Relaxed structures: amorphous Co68Ta18P14

A learned potential made each cell by melting and quenching, and DFT then relaxed it at 0 K.

A cell of the glass, with its volume free (68 Co, 14 P and 18 Ta atoms), relaxed in r2SCAN:
100
Lattice="10.6253 0 0 0 10.6253 0 0 0 10.6253" pbc="T T T"
P 4.508 8.635 0.548
Co 0.511 10.541 0.47
Ta 8.457 0.122 0.741
P 7.637 3.167 0.673
Co 8.62 6.578 0.894
Co 3.414 2.256 1.06
Co 3.208 6.849 1.162
Co 4.719 4.614 1.253
Co 6.433 1.268 1.486
Co 0.627 2.371 1.496
Co 5.774 6.851 1.474
Ta 9.924 4.512 1.601
Ta 2.263 4.407 1.705
Co 0.722 6.729 1.75
Co 6.284 9.437 1.7
Co 9.72 8.583 1.845
Ta 1.945 9.05 2.214
Co 2.061 0.889 2.309
P 5.09 2.752 2.333
Co 7.447 4.985 2.311
Co 8.593 2.377 2.479
Ta 4.38 0.132 2.726
Co 4.332 8.254 2.803
Co 10.414 10.574 2.807
P 4.201 5.88 2.892
Ta 7.482 7.734 2.963
Co 7.971 10.551 3.293
Co 9.613 6.589 3.424
P 0.851 5.357 3.644
Co 2.433 6.855 3.633
P 10.37 1.936 3.704
Co 5.456 4.301 3.845
Co 6.259 1.637 3.899
Co 1.493 3.191 3.871
Co 3.724 2.364 3.992
Co 9.596 4.193 4.205
Co 5.955 9.434 4.179
P 7.441 3.647 4.253
Co 0.671 8.51 4.316
Co 9.069 8.794 4.472
Co 7.705 5.761 4.717
Ta 1.943 0.558 4.778
Ta 5.309 7.029 4.776
Co 8.469 1.926 4.92
Co 3.26 8.915 4.883
Co 10.093 0.143 5.189
Ta 3.334 4.752 5.179
Co 4.507 0.445 5.392
Co 0.912 4.776 5.773
Co 0.056 2.562 5.871
Co 9.888 6.889 5.905
Ta 7.218 10.612 5.865
Co 1.889 6.993 5.976
Co 7.518 7.887 5.962
Ta 5.519 2.615 6.119
Co 5.949 5.081 6.242
Co 2.744 2.434 6.343
Co 1.341 9.234 6.422
Co 5.037 8.9 6.467
Co 8.179 3.577 6.747
P 8.07 5.756 6.943
Co 4.088 6.774 6.957
Co 8.987 1.208 7.071
Ta 9.602 9.258 7.152
Co 0.797 0.881 7.286
Ta 3.299 0.078 7.583
P 1.291 3.5 7.629
P 4.203 4.558 7.609
Co 10.308 5.285 7.711
Co 5.746 0.319 7.786
P 6.814 8.866 7.802
Co 2.175 5.487 8.034
Co 6.332 6.725 8.032
Co 0.583 7.506 8.105
Co 2.738 8.244 8.19
Co 4.445 2.484 8.275
Co 10.027 2.83 8.315
Co 8.756 7.242 8.438
Co 6.218 4.248 8.499
Ta 7.283 1.991 8.802
Co 1.082 9.821 8.849
Co 4.893 8.7 8.936
Co 7.994 10.221 8.891
P 9.895 0.651 9.14
Ta 8.673 4.643 9.396
Ta 1.644 1.756 9.709
Ta 4.477 6.301 9.664
Co 3.293 3.99 9.783
P 4.162 1.206 9.869
Co 0.755 4.14 10.002
Co 10.428 6.411 10.073
Co 9.745 8.726 10.056
P 1.958 5.99 10.229
Co 5.874 10.588 10.241
Ta 7.077 8.127 10.312
Co 5.559 2.881 10.495
Co 1.438 8.2 10.479
Co 2.984 10.123 10.484
Co 9.556 2.363 10.598
Co 6.636 5.283 10.579

A cell of the glass, with its volume free (68 Co, 14 P and 18 Ta atoms), relaxed in r2SCAN:
100
Lattice="10.6511 0 0 0 10.6511 0 0 0 10.6511" pbc="T T T"
Co 7.864 2.471 0.032
P 3.056 4.072 0.004
Co 6.745 5.886 0.209
Co 4.227 5.971 0.174
Co 5.402 3.646 0.4
P 3.393 8.121 0.547
Co 1.028 4.235 0.717
Co 10.286 0.817 0.931
Co 6.416 0.562 1.179
Co 8.408 9.916 1.246
Co 1.868 6.709 1.314
Ta 3.846 1.779 1.43
Co 9.804 3.171 1.637
Co 4.338 9.898 1.612
Co 1.817 10.564 1.586
Co 10.258 5.955 1.746
Ta 7.975 7.383 1.685
P 8.466 1.541 1.986
Ta 7.869 4.516 1.997
Co 5.062 7.406 1.966
Ta 0.024 8.758 2.042
Co 1.417 2.296 2.284
Co 5.41 5.179 2.321
Co 6.428 2.543 2.426
Ta 2.83 4.709 2.498
Co 6.563 9.27 2.617
Co 2.665 8.462 2.722
Co 5.231 0.579 3.363
Co 4.546 3.248 3.533
Co 2.894 0.33 3.578
Co 7.717 0.464 3.624
Ta 0.112 4.295 3.603
Co 1.236 6.625 3.628
Ta 10.495 0.959 3.666
Co 8.706 8.871 3.723
Co 8.853 6.338 3.766
Co 4.756 8.879 3.873
Co 8.659 2.745 4.063
Co 6.614 7.301 4.118
Co 6.644 4.467 4.277
Ta 4.105 6.444 4.325
Co 0.816 9.419 4.261
Co 2.068 2.745 4.417
P 10.165 7.854 4.951
P 2.832 8.97 4.956
Ta 6.387 1.956 5.125
P 8.707 4.676 5.154
Co 6.972 9.622 5.207
Co 3.957 1.83 5.305
Co 2.151 4.946 5.294
Co 4.397 4.229 5.638
Co 10.505 5.824 5.601
Co 4.615 10.337 5.636
Co 2.067 0.522 5.903
Co 1.512 7.549 5.943
Co 8.644 1.043 6.009
Co 8.323 7.333 6.097
Co 5.369 8.061 6.149
P 10.635 0.316 6.297
Ta 10.631 3.026 6.325
Ta 6.271 5.633 6.435
Co 7.706 3.394 6.523
Co 3.635 6.566 6.748
Co 2.622 2.928 6.915
Co 3.108 9.127 7.126
Co 6.455 0.217 7.176
Co 5.269 2.788 7.345
Ta 8.871 9.391 7.338
Co 9.223 5.157 7.429
Co 1.292 5.373 7.372
Co 3.879 0.886 7.51
Co 0.808 9.57 7.848
Co 6.724 8.473 7.947
P 7.706 1.703 8.05
P 1.872 7.487 8.062
Co 1.607 1.259 8.195
P 7.881 6.585 8.243
P 4.95 9.634 8.199
Ta 3.851 4.779 8.323
Co 10.31 7.239 8.327
Co 9.808 0.774 8.54
Co 9.266 3.088 8.493
Co 1.147 3.589 8.796
Co 5.67 6.435 8.777
Ta 6.834 4.106 8.904
Co 3.789 7.772 9.062
Co 3.609 2.474 9.325
Co 7.693 10.372 9.521
Ta 5.683 1.291 9.578
Co 1.817 5.917 9.713
Co 8.15 7.857 9.88
Ta 3.301 10.423 9.883
P 0.877 10.604 9.949
Co 9.829 9.388 9.989
Ta 9.321 5.144 10.098
Co 1.502 8.444 10.098
P 10.318 2.702 10.261
Ta 5.915 8.788 10.528
Co 1.692 1.893 10.61
P 10.338 7.3 10.649

A cell of the glass, with its volume free (68 Co, 14 P and 18 Ta atoms), relaxed in r2SCAN:
100
Lattice="10.6294 0 0 0 10.6294 0 0 0 10.6294" pbc="T T T"
Co 6.581 5.302 0.094
Co 8.37 0.668 0.175
Co 2.575 3.608 0.275
Co 0.072 2.058 0.361
P 10.448 10.462 0.417
Co 10.568 4.604 0.631
Ta 2.859 0.987 0.668
Ta 4.961 3.308 0.848
Co 4.341 9.049 0.765
Ta 4.007 6.054 0.92
Co 8.683 5.97 1.215
Co 8.682 8.956 1.152
Co 2.148 7.614 1.334
Ta 6.451 7.738 1.509
P 6.848 10.396 1.76
Co 7.088 2 1.919
P 7.15 4.193 1.934
Co 1.866 5.167 2.021
Co 0.52 9.4 2.144
P 0.741 3.208 2.206
P 10.238 7.523 2.234
Co 4.807 1.099 2.366
Co 9.221 3.479 2.361
Co 1.182 1.096 2.537
Ta 9.208 0.763 2.604
Co 2.848 9.852 2.596
Co 5.69 5.588 2.69
Co 4.099 7.578 2.88
Ta 3.008 2.685 3.121
Co 10.235 5.58 3.077
Co 5.29 9.555 3.139
Co 8.298 7.204 3.218
Co 3.659 5.197 3.747
Co 7.684 9.332 3.658
Ta 1.829 7.149 3.794
Co 7.645 5.125 3.932
Co 6.642 0.828 4.014
Ta 5.703 3.207 4.01
Co 6.117 7.405 4.206
P 0.39 10.453 4.163
Co 8.246 2.621 4.279
Co 1.299 4.529 4.269
Co 9.988 8.515 4.405
Co 0.129 2.333 4.464
P 3.667 9.904 4.684
Co 2.117 0.861 4.93
Co 8.895 0.378 5.046
Co 9.602 4.45 4.958
Co 4.53 1.35 5.399
Co 5.383 5.412 5.363
Co 3.905 7.821 5.427
Co 1.645 9.073 5.454
Co 2.689 3.018 5.581
Co 0.188 6.586 5.686
Co 8.285 6.709 5.675
Ta 5.993 9.752 5.777
Co 2.693 5.45 5.948
P 8.434 8.969 5.916
Co 7.386 4.199 6.11
Ta 7.013 1.791 6.333
P 5.8 7.288 6.439
Co 9.554 2.527 6.5
Co 0.784 4.18 6.509
P 2.238 7.479 6.798
Ta 10.532 10.509 6.821
Ta 4.625 3.505 6.954
Co 9.45 5.235 7.127
Co 1.318 1.937 7.227
Ta 3.011 10.476 7.21
Co 4.199 6.31 7.541
Co 7.952 10.477 7.469
Co 7.268 8.121 7.681
Co 5.395 0.716 7.943
Co 9.515 7.47 7.921
Co 4.848 8.789 7.909
Co 0.925 6.11 8.046
P 8.374 3.593 8.084
Co 1.008 8.694 8.128
Co 2.467 4.171 8.244
Ta 6.752 5.638 8.191
Co 9.522 1.511 8.686
Co -0.001 3.703 8.845
Co 6.254 3.143 8.882
P 7.293 1.236 9.021
Co 3.873 2.246 9.149
Co 0.913 0.316 9.157
Ta 3.015 7.65 9.314
Co 9.42 9.566 9.265
P 1.658 2.333 9.36
Co 4.425 4.828 9.375
Co 9.219 5.511 9.477
P 4.148 10.216 9.509
Co 5.475 7.227 9.681
Ta 6.707 9.461 9.68
Co 7.981 7.353 9.942
Co 1.706 5.66 10.172
Ta 0.003 7.596 10.341
Co 5.652 1.036 10.621
Ta 8.321 3.232 10.567
Co 1.933 9.45 10.559

A cell of the glass, with its volume free (68 Co, 14 P and 18 Ta atoms), relaxed in r2SCAN:
100
Lattice="10.6156 0 0 0 10.6156 0 0 0 10.6156" pbc="T T T"
Co 0.686 6.976 0.027
Co 6.805 2.103 0.486
Co 2.697 5.568 0.486
Co 9.281 5.298 0.626
Co 4.41 9.192 0.765
Co 1.761 9.524 0.757
Co 6.942 6.228 0.899
Co 0.475 1.143 1.144
Co 9.157 2.646 1.136
P 7.449 4.114 1.063
Co 5.206 4.085 1.217
P 4.759 6.968 1.235
Co 2.802 3.269 1.438
P 9.653 7.492 1.425
Co 9.884 9.657 1.515
Ta 7.131 8.583 1.743
Co 2.955 1.011 1.767
Co 5.308 0.725 1.875
Co 7.829 0.503 2.03
Co 2.458 7.62 2.067
Ta 0.728 5.618 2.202
Co 0.441 3.217 2.44
P 3.254 9.677 2.556
Co 3.647 5.491 2.668
Co 6.845 2.576 2.822
Co 8.625 6.481 2.972
Co 1.082 10.125 3.016
Co 9.824 1.123 3.13
Co 4.917 8.421 3.102
Ta 6.157 5.698 3.253
Ta 4.42 2.848 3.44
Co 0.25 7.991 3.416
Ta 8.846 3.961 3.468
P 2.234 4.144 3.643
Co 8.91 9.475 3.672
Ta 1.677 1.736 3.99
Ta 6.421 10.403 3.983
Co 4.005 0.216 4.217
Co 1.879 6.279 4.386
P 4.048 6.828 4.365
Co 7.02 7.881 4.431
P 10.16 6.119 4.511
Co 2.725 8.677 4.529
Co 0.369 4.157 4.82
Co 8.107 1.535 4.895
Co 6.645 3.94 4.883
Co 5.749 1.815 5.182
P 10.157 2.19 5.275
Co 10.382 10.4 5.321
Co 7.97 5.859 5.354
Co 9.322 7.9 5.466
Co 5.073 8.609 5.644
Co 5.512 6.074 5.825
Co 3.492 1.986 5.921
P 4.638 3.976 5.865
Co 7.872 9.782 5.908
P 2.531 10.518 5.862
Co 0.968 8.449 5.958
Co 2.393 4.203 6.143
Co 8.77 3.712 6.199
Co 0.548 6.025 6.462
Co 1.239 1.643 6.652
Ta 2.97 6.693 6.683
Ta 5.611 0.096 6.897
P 7.139 2.466 6.867
Ta 7.193 7.645 7.094
Ta 9.117 0.927 7.343
Co 6.748 4.7 7.287
Co 3.184 9.009 7.37
Ta 0.264 3.737 7.512
Co 8.995 5.931 7.522
Co 9.585 8.995 7.487
Co 5.046 2.608 7.613
Co 1.025 10.187 7.688
Co 3.296 0.768 7.935
Co 4.226 4.902 7.876
Co 4.992 7.266 8.03
Co 0.854 7.659 8.219
Co 2.643 2.991 8.351
Co 7.497 9.757 8.524
Co 1.871 5.425 8.698
Co 6.843 1.45 8.785
Co 4.974 9.548 8.906
Co 10.578 1.785 9.105
Ta 8.506 3.501 9.185
P 10.256 5.605 9.234
Co 7.253 5.874 9.199
Co 6 3.76 9.491
P 2.976 10.041 9.621
Ta 8.88 7.874 9.703
Co 0.207 9.684 9.726
Ta 3.01 7.591 9.763
Co 6.351 8.033 9.926
P 3.677 4.039 9.964
Co 5.011 5.92 9.968
Co 2.018 1.314 10.074
Ta 4.534 1.592 10.078
Ta 8.801 0.509 10.291
Ta 0.779 3.687 10.543
Co 6.426 10.392 10.605
